Relaxed structures from a DFT study of Si on Ga's site at the As core of the 90° Shockley partial in GaAs (F-43m)

They can include metastable forms and reference structures, such as a clean host or a free molecule. Learned potentials proposed many of the starting structures, and made any amorphous part.

The defect in the dipole's cell (As288Ga287Si, net moment 1 μB), relaxed in r2SCAN:
576
Lattice="19.6274 -19.6999 0.0151 21.968 19.6999 -0.0305 0 0 16.0337" pbc="T T T"
As 20.434 -16.827 0.02
Ga 22.726 -15.999 0.017
As 15.675 -13.545 0.02
As 22.624 -13.543 0.011
Ga 17.998 -12.718 0.019
As 10.983 -10.259 0.027
As 17.968 -10.256 0.012
Ga 20.288 -9.438 0.007
As 20.323 -6.978 0.005
Ga 22.64 -6.154 -0.001
Ga 29.484 -6.229 0.006
Ga 8.597 -6.118 0.021
Ga 15.704 -6.141 0.002
As 29.527 -3.788 -0.001
As 8.504 -3.661 0.022
As 22.763 -3.693 -0.006
Ga 3.812 -2.865 0.02
Ga 18.191 -2.869 -0.002
As 18.534 -0.424 -0.003
Ga 1.118 0.417 0.031
As 35.433 2.792 0.032
As 21.141 2.873 -0.009
Ga 16.642 3.75 -0.004
Ga 23.472 3.707 -0.013
Ga 37.743 3.693 0.006
As 30.602 6.103 0.027
As 16.711 6.186 0
As 23.583 6.163 -0.006
Ga 32.943 6.949 0.009
Ga 19.003 6.992 -0.007
Ga 25.913 6.975 -0.002
As 19.023 9.441 -0.002
As 25.948 9.436 -0.002
Ga 14.427 10.197 0.016
Ga 21.321 10.264 -0.007
Ga 28.274 10.26 0.011
As 14.393 12.639 0.048
As 21.281 12.72 -0.008
As 28.247 12.724 -0.002
Ga 16.665 13.472 0.017
Ga 23.586 13.544 -0.008
As 23.473 15.999 -0.015
Ga 18.84 16.827 0.015
As 36.177 -3.752 0.055
Ga 31.808 -2.996 0.136
As 3.456 -0.415 0.085
Ga 7.913 0.395 0.061
Ga 30.588 3.617 0.071
Ga 13.889 0.617 0.268
As 32.258 -0.652 0.545
Ga 11.646 0.607 1.304
Ga 12.18 -6.052 1.946
As 12.242 -3.57 1.854
As 34.709 -0.603 1.939
As 28.745 -0.473 1.942
Ga 24.326 0.426 1.924
As 10.972 2.929 1.895
Ga 8.709 7.014 1.944
As 16.987 -16.818 2.027
Ga 19.29 -15.986 2.026
As 19.173 -13.534 2.019
As 26.051 -13.504 1.989
Ga 14.472 -12.752 2.026
Ga 21.478 -12.717 2.013
As 14.467 -10.267 2.015
As 21.44 -10.262 2.009
As 28.314 -10.252 1.984
Ga 30.625 -9.497 1.995
Ga 9.819 -9.392 2.034
Ga 16.802 -9.436 2.018
Ga 23.741 -9.435 2.006
As 30.619 -7.063 1.997
As 16.841 -6.967 2.02
As 23.766 -6.983 2.002
As 9.83 -6.9 2.021
Ga 19.177 -6.153 2.011
Ga 26.069 -6.177 1.995
As 5.024 -3.67 2.033
As 19.306 -3.692 2.014
As 26.159 -3.721 1.991
Ga 21.643 -2.857 1.996
Ga 28.458 -2.929 1.993
Si 35.095 -2.945 2.026
Ga 14.685 -2.81 1.978
As 21.97 -0.408 1.979
Ga 17.5 0.411 2.027
Ga 39.296 0.434 1.991
As 4.243 2.872 2.006
As 17.717 2.869 2
As 24.636 2.873 1.981
Ga 34.16 3.554 2.029
Ga 20.019 3.701 1.999
Ga 27.01 3.667 1.989
Ga 6.497 3.754 1.963
Ga 13.213 3.817 1.967
As 27.089 6.138 1.996
As 34.104 6.06 2.007
As 13.271 6.237 1.997
As 20.127 6.157 1.999
Ga 29.438 6.942 2.038
Ga 15.574 6.982 2.005
Ga 22.436 6.987 1.999
As 15.58 9.419 2.018
As 22.472 9.446 2
As 29.464 9.43 2.015
Ga 17.87 10.234 2.004
Ga 24.788 10.272 2.001
As 17.837 12.686 2.005
As 24.762 12.733 1.999
Ga 20.124 13.522 1.999
Ga 27.081 13.57 2.005
As 20.011 15.974 1.991
Ga 22.293 16.821 1.988
As 21.976 19.275 1.995
Ga 32.91 -6.283 2.093
Ga 7.347 -2.793 2.069
As 15.211 -0.4 2.058
Ga 4.656 0.424 2.073
As 31.709 2.752 2.116
As 32.899 -3.822 2.176
As 7.037 -0.34 2.207
Ga 31.012 0.372 2.356
As 11.757 -0.363 3.633
Ga 11.193 -2.752 3.915
Ga 27.629 0.405 3.904
Ga 35.857 0.379 3.922
Ga 9.86 3.799 3.925
As 9.848 6.231 3.94
As 20.443 -16.823 4.03
Ga 22.736 -15.995 4.028
As 15.683 -13.545 4.025
As 22.623 -13.544 4.018
Ga 18.004 -12.718 4.022
Ga 24.914 -12.722 4.008
As 10.983 -10.266 4.031
As 17.974 -10.26 4.017
As 24.87 -10.274 4.006
Ga 27.165 -9.476 3.992
Ga 13.306 -9.39 4.01
Ga 20.292 -9.441 4.013
As 20.327 -6.984 4.01
As 27.164 -7.041 3.996
As 13.324 -6.901 3.986
Ga 29.473 -6.326 3.999
Ga 22.639 -6.154 4.004
Ga 15.681 -6.11 4.022
Ga 8.675 -6.003 4.031
As 29.493 -3.911 3.965
As 22.758 -3.698 3.999
As 36.209 -3.739 3.981
As 15.778 -3.644 4.03
As 8.7 -3.495 4.036
Ga 3.787 -2.876 4.027
Ga 25.071 -2.876 3.992
Ga 18.16 -2.849 4.015
As 3.453 -0.421 4.026
As 25.334 -0.423 3.972
As 38.203 -0.417 3.994
Ga 1.139 0.423 4.01
Ga 14.055 0.394 4.045
Ga 20.867 0.423 4.016
As 28.146 2.826 4.017
As 35.439 2.823 4.009
As 14.286 2.868 3.954
As 21.153 2.875 3.998
As 7.577 2.996 3.993
Ga 16.58 3.682 3.998
Ga 23.485 3.704 3.989
Ga 37.758 3.697 3.995
As 16.682 6.138 4.007
As 23.596 6.166 3.997
Ga 32.943 6.939 4.014
Ga 12.138 7.015 3.999
Ga 18.98 6.962 4.003
Ga 25.927 6.988 3.997
As 12.129 9.444 4.003
As 19.01 9.417 4.005
As 25.97 9.459 4.001
Ga 14.436 10.194 4.028
Ga 21.309 10.25 4.004
Ga 28.302 10.301 4.01
As 21.273 12.706 4.004
As 28.307 12.785 4.003
Ga 16.676 13.479 3.997
Ga 23.575 13.533 4.001
As 23.455 15.987 3.996
Ga 18.867 16.837 3.976
As 18.521 -0.406 4.071
Ga 30.574 3.597 4.112
As 30.599 6.088 4.067
As 14.415 12.628 4.065
Ga 31.697 -3.008 4.214
Ga 8.074 0.607 4.293
As 31.176 -0.615 4.709
Ga 10.312 0.597 5.329
As 28.874 -0.616 5.741
As 34.824 -0.453 5.945
As 10.943 2.921 5.906
As 16.972 -16.82 6.038
Ga 19.281 -15.991 6.035
As 19.168 -13.537 6.03
As 26.047 -13.505 6.026
Ga 14.512 -12.703 6.026
Ga 21.476 -12.721 6.024
As 21.436 -10.265 6.019
As 28.31 -10.26 5.997
As 14.487 -10.236 6.011
Ga 30.61 -9.483 6.024
Ga 9.819 -9.395 6.034
Ga 16.818 -9.424 6.019
Ga 23.737 -9.441 6.008
As 30.604 -7.052 6.028
As 16.855 -6.965 6.011
As 23.76 -6.991 6.008
As 9.828 -6.903 6.033
Ga 19.187 -6.152 6.012
Ga 26.065 -6.199 6.002
Ga 12.176 -6.054 6.011
As 26.147 -3.753 5.994
As 4.998 -3.7 6.023
As 19.315 -3.697 6.006
As 12.229 -3.566 6.008
Ga 28.451 -3.019 5.955
Ga 21.649 -2.863 6.004
Ga 35.065 -2.906 6.019
Ga 7.307 -2.813 6.02
As 21.976 -0.415 6.013
Ga 24.29 0.442 5.99
Ga 39.328 0.433 5.995
As 4.237 2.876 6.021
As 17.696 2.865 6.008
As 24.618 2.885 6.002
Ga 13.233 3.711 5.968
Ga 20.012 3.69 6
Ga 26.975 3.702 5.992
Ga 34.253 3.679 6.037
Ga 6.502 3.754 6.023
As 34.161 6.145 6.015
As 13.258 6.162 5.986
As 20.122 6.151 6.006
As 27.077 6.162 6.009
Ga 8.711 7 5.961
Ga 15.554 6.959 6.011
Ga 22.434 6.977 6.001
Ga 29.423 6.97 6.041
As 15.573 9.404 6.029
As 22.468 9.436 6.007
As 29.457 9.448 6.022
Ga 17.862 10.234 6.003
Ga 24.784 10.258 6.005
As 17.832 12.689 6.001
As 24.75 12.717 6.004
Ga 20.118 13.53 6.005
Ga 27.067 13.547 6.001
As 19.992 15.985 5.993
Ga 22.284 16.826 5.998
As 22.027 19.288 6.004
Ga 32.896 -6.285 6.082
As 32.869 -3.851 6.147
Ga 14.641 -2.782 6.056
As 6.755 -0.403 6.099
Ga 4.476 0.413 6.065
Ga 17.323 0.419 6.068
As 31.917 2.825 6.135
As 14.931 -0.332 6.196
Ga 32.575 0.446 6.412
As 10.201 -0.39 7.638
Ga 10.815 -2.777 7.916
As 25.496 -0.419 7.922
Ga 27.886 0.421 7.869
Ga 35.939 0.39 7.924
Ga 9.875 3.768 7.926
As 20.439 -16.825 8.043
Ga 22.729 -15.996 8.037
As 15.684 -13.53 8.036
As 22.628 -13.538 8.029
Ga 18.006 -12.709 8.035
Ga 24.909 -12.68 8.018
As 10.983 -10.255 8.041
As 17.972 -10.249 8.028
As 24.88 -10.236 8.015
Ga 13.316 -9.417 8.019
Ga 20.292 -9.433 8.023
Ga 27.184 -9.438 8.001
As 20.326 -6.974 8.021
As 27.202 -6.99 8.009
As 13.355 -6.944 7.994
Ga 22.643 -6.151 8.014
Ga 29.505 -6.2 8.025
Ga 8.596 -6.117 8.039
Ga 15.704 -6.14 8.019
As 36.228 -3.785 7.996
As 8.502 -3.661 8.04
As 15.831 -3.684 8.012
As 22.769 -3.691 8.007
As 29.564 -3.743 8.01
Ga 3.807 -2.868 8.04
Ga 18.19 -2.868 8.015
Ga 25.09 -2.862 7.992
As 18.531 -0.423 8.015
As 38.239 -0.431 7.995
Ga 20.848 0.426 7.997
As 35.452 2.826 8.034
As 7.631 2.876 8.003
As 21.139 2.875 8.01
As 28.186 2.858 7.969
As 14.361 2.999 8.005
Ga 23.47 3.71 8.004
Ga 37.764 3.713 8.02
Ga 16.642 3.751 8.012
As 30.603 6.106 8.04
As 9.842 6.202 7.96
As 16.71 6.188 8.016
As 23.581 6.166 8.012
Ga 12.139 6.976 7.988
Ga 19.001 7 8.01
Ga 25.912 6.978 8.016
Ga 32.943 6.954 8.018
As 12.133 9.408 7.997
As 25.946 9.439 8.016
As 19.017 9.45 8.014
Ga 14.427 10.204 8.033
Ga 21.318 10.267 8.011
Ga 28.273 10.261 8.027
As 21.277 12.722 8.012
As 28.246 12.725 8.015
Ga 16.682 13.474 8.007
Ga 23.582 13.544 8.01
As 23.466 15.998 8.005
Ga 18.85 16.808 8.008
As 3.469 -0.416 8.114
Ga 1.139 0.42 8.072
Ga 7.912 0.395 8.08
Ga 30.591 3.621 8.084
As 14.403 12.644 8.071
Ga 31.872 -3.009 8.208
Ga 13.889 0.617 8.285
As 32.436 -0.622 8.7
Ga 11.646 0.606 9.32
As 34.709 -0.606 9.79
As 12.242 -3.57 9.871
As 28.77 -0.471 9.932
Ga 24.324 0.427 9.939
As 10.972 2.928 9.912
As 16.986 -16.815 10.046
Ga 19.291 -15.985 10.046
As 19.173 -13.533 10.036
As 26.047 -13.508 10.006
Ga 14.473 -12.745 10.041
Ga 21.479 -12.715 10.031
As 14.468 -10.262 10.031
As 21.441 -10.26 10.025
As 28.305 -10.262 10.001
Ga 30.613 -9.513 10.01
Ga 16.803 -9.433 10.035
Ga 23.742 -9.434 10.022
As 30.603 -7.086 10.013
As 16.842 -6.965 10.037
As 23.768 -6.981 10.017
As 9.83 -6.9 10.038
Ga 19.179 -6.152 10.027
Ga 26.072 -6.174 10.009
Ga 12.18 -6.052 9.964
As 19.308 -3.691 10.029
As 26.164 -3.717 10.001
Ga 35.101 -3.023 10.027
Ga 21.646 -2.857 10.01
Ga 28.465 -2.929 10.007
Ga 14.685 -2.81 9.996
As 21.97 -0.408 9.994
Ga 17.499 0.412 10.045
Ga 39.278 0.433 10.017
As 4.242 2.869 10.026
As 17.716 2.871 10.017
As 24.636 2.874 9.996
Ga 34.155 3.571 10.031
Ga 20.017 3.706 10.016
Ga 27.009 3.669 10.004
Ga 6.495 3.751 9.982
Ga 13.214 3.817 9.983
As 27.089 6.139 10.012
As 34.103 6.072 10.018
As 13.271 6.236 10.013
As 20.124 6.164 10.017
Ga 8.705 7.007 9.96
Ga 15.574 6.983 10.021
Ga 22.434 6.991 10.017
As 15.58 9.42 10.033
As 22.468 9.449 10.019
As 29.463 9.433 10.03
Ga 17.865 10.249 10.023
Ga 24.785 10.273 10.02
As 17.824 12.699 10.027
As 24.757 12.734 10.019
Ga 20.112 13.528 10.018
Ga 27.078 13.569 10.023
As 19.997 15.98 10.014
Ga 22.28 16.818 10.01
As 21.964 19.275 10.021
Ga 9.82 -9.392 10.05
Ga 32.886 -6.307 10.116
As 5.019 -3.671 10.053
Ga 7.344 -2.795 10.088
As 15.211 -0.4 10.076
Ga 4.662 0.422 10.099
As 31.704 2.773 10.136
Ga 29.437 6.947 10.051
As 32.855 -3.879 10.225
As 7.041 -0.34 10.228
Ga 31.018 0.395 10.404
As 11.757 -0.363 11.65
Ga 11.193 -2.752 11.932
Ga 27.645 0.399 11.906
Ga 35.693 0.411 11.949
Ga 9.861 3.797 11.941
As 20.441 -16.826 12.049
Ga 22.734 -15.997 12.046
As 15.677 -13.544 12.041
As 22.619 -13.547 12.035
Ga 18 -12.72 12.038
Ga 24.91 -12.725 12.025
As 10.984 -10.266 12.049
As 17.972 -10.261 12.034
As 24.864 -10.279 12.023
Ga 27.158 -9.483 12.01
Ga 13.306 -9.389 12.028
Ga 20.291 -9.442 12.029
As 20.327 -6.984 12.026
As 27.154 -7.049 12.014
As 13.325 -6.9 12.003
Ga 29.461 -6.338 12.014
Ga 22.639 -6.155 12.019
Ga 15.682 -6.11 12.039
Ga 8.675 -6.004 12.049
As 29.454 -3.924 11.994
As 22.759 -3.699 12.013
As 15.78 -3.643 12.046
Ga 3.778 -2.878 12.047
Ga 25.072 -2.875 12.004
Ga 18.162 -2.849 12.031
As 3.445 -0.423 12.046
As 25.343 -0.422 11.979
As 38.075 -0.427 11.957
Ga 1.127 0.419 12.031
Ga 20.87 0.423 12.032
As 28.146 2.825 12.03
As 14.286 2.869 11.972
As 21.154 2.875 12.014
As 35.415 2.855 12.025
As 7.577 2.994 12.01
Ga 16.58 3.683 12.015
Ga 23.486 3.704 12.006
Ga 37.753 3.698 12.01
As 16.681 6.14 12.023
As 9.847 6.228 11.956
As 23.596 6.166 12.013
Ga 32.943 6.939 12.033
Ga 12.137 7.012 12.015
Ga 18.977 6.971 12.022
Ga 25.927 6.988 12.014
As 12.127 9.438 12.018
As 19.003 9.428 12.027
As 25.97 9.458 12.017
Ga 14.435 10.189 12.045
Ga 21.304 10.255 12.024
Ga 28.302 10.3 12.027
As 21.264 12.712 12.024
As 28.307 12.784 12.02
Ga 16.675 13.495 12.039
Ga 23.568 13.535 12.021
As 23.443 15.988 12.02
Ga 18.839 16.823 12.012
As 36.22 -3.754 12.075
As 8.701 -3.497 12.053
As 18.523 -0.405 12.088
Ga 14.055 0.394 12.063
Ga 30.565 3.617 12.13
As 30.595 6.101 12.081
As 14.417 12.618 12.08
Ga 31.663 -3.044 12.213
Ga 8.078 0.606 12.312
As 31.141 -0.64 12.69
Ga 10.315 0.597 13.348
As 28.859 -0.63 13.756
As 10.944 2.922 13.924
Ga 19.271 -15.999 14.049
As 19.16 -13.543 14.046
As 26.044 -13.508 14.043
Ga 14.507 -12.708 14.046
Ga 21.469 -12.726 14.041
As 21.43 -10.27 14.036
As 28.305 -10.266 14.014
As 14.485 -10.239 14.029
Ga 30.606 -9.492 14.037
Ga 16.816 -9.427 14.036
Ga 23.732 -9.447 14.025
As 30.593 -7.064 14.043
As 16.854 -6.967 14.028
As 23.752 -6.996 14.025
Ga 19.187 -6.153 14.029
Ga 26.056 -6.206 14.019
Ga 12.177 -6.054 14.028
As 26.125 -3.759 14.016
As 5 -3.701 14.038
As 19.317 -3.698 14.022
As 12.23 -3.567 14.024
Ga 28.425 -3.033 13.983
Ga 21.651 -2.864 14.02
Ga 35.027 -2.9 14.047
Ga 7.308 -2.814 14.035
As 34.741 -0.451 13.997
As 21.984 -0.416 14.027
Ga 24.301 0.438 14.004
Ga 39.242 0.421 13.975
As 4.237 2.874 14.037
As 17.696 2.865 14.024
As 24.62 2.883 14.018
Ga 13.234 3.712 13.985
Ga 20.012 3.689 14.016
Ga 26.977 3.697 14.01
Ga 6.502 3.752 14.039
As 20.122 6.15 14.021
As 34.157 6.139 14.039
As 13.258 6.162 14.004
As 27.078 6.159 14.026
Ga 8.709 6.996 13.977
Ga 15.555 6.957 14.029
Ga 22.434 6.976 14.018
As 15.573 9.401 14.047
As 22.468 9.435 14.022
As 29.458 9.449 14.04
Ga 17.859 10.239 14.034
Ga 24.784 10.257 14.022
As 17.823 12.696 14.042
As 24.751 12.716 14.019
Ga 20.11 13.535 14.028
Ga 27.068 13.545 14.018
As 19.977 15.992 14.031
Ga 22.271 16.829 14.025
As 21.97 19.287 14.001
As 16.957 -16.825 14.05
Ga 9.82 -9.397 14.052
As 9.83 -6.905 14.05
Ga 32.886 -6.297 14.085
Ga 14.642 -2.782 14.073
As 6.755 -0.404 14.115
Ga 4.477 0.412 14.079
Ga 17.325 0.419 14.085
As 31.893 2.835 14.141
Ga 34.231 3.671 14.07
Ga 29.423 6.971 14.062
As 32.841 -3.87 14.153
As 14.932 -0.332 14.213
Ga 32.457 0.441 14.412
As 10.202 -0.39 15.656
Ga 10.816 -2.777 15.932
As 25.5 -0.422 15.943
Ga 27.893 0.414 15.893
Ga 9.875 3.768 15.943
Ga 24.905 -12.686 16.034
As 24.873 -10.244 16.032
Ga 27.175 -9.451 16.018
Ga 13.315 -9.419 16.037
As 27.185 -7.008 16.027
As 13.355 -6.946 16.011
As 15.832 -3.685 16.028
Ga 25.082 -2.864 16.017
As 38.208 -0.424 16.015
Ga 35.879 0.334 16.016
Ga 20.853 0.423 16.012
As 7.632 2.877 16.019
As 28.185 2.854 15.989
As 14.361 2.999 16.022
As 9.842 6.203 15.977
Ga 12.138 6.976 16.006
As 12.131 9.409 16.013
